Relaxed crystal structures

ZrMnP (P-62m), relaxed in PBE:
{"group": "P-62m", "cell": {"a": 6.49, "c": 3.569}, "sites": [["Zr", "3f", 0.4101, 0, 0], ["Mn", "3g", 0.7589, 0, 0.5], ["P", "1a", 0, 0, 0], ["P", "2d", "1/3", "2/3", 0.5]]}

FeNiP (P-62m), relaxed in PBE:
{"group": "P-62m", "cell": {"a": 5.772, "c": 3.437}, "sites": [["Fe", "3f", 0.4024, 0, 0], ["Ni", "3g", 0.7438, 0, 0.5], ["P", "1a", 0, 0, 0], ["P", "2d", "1/3", "2/3", 0.5]]}

Co2P (P-62m), relaxed in PBE:
{"group": "P-62m", "cell": {"a": 5.723, "c": 3.405}, "sites": [["Co", "3f", 0.3978, 0, 0], ["Co", "3g", 0.741, 0, 0.5], ["P", "1a", 0, 0, 0], ["P", "2d", "1/3", "2/3", 0.5]]}
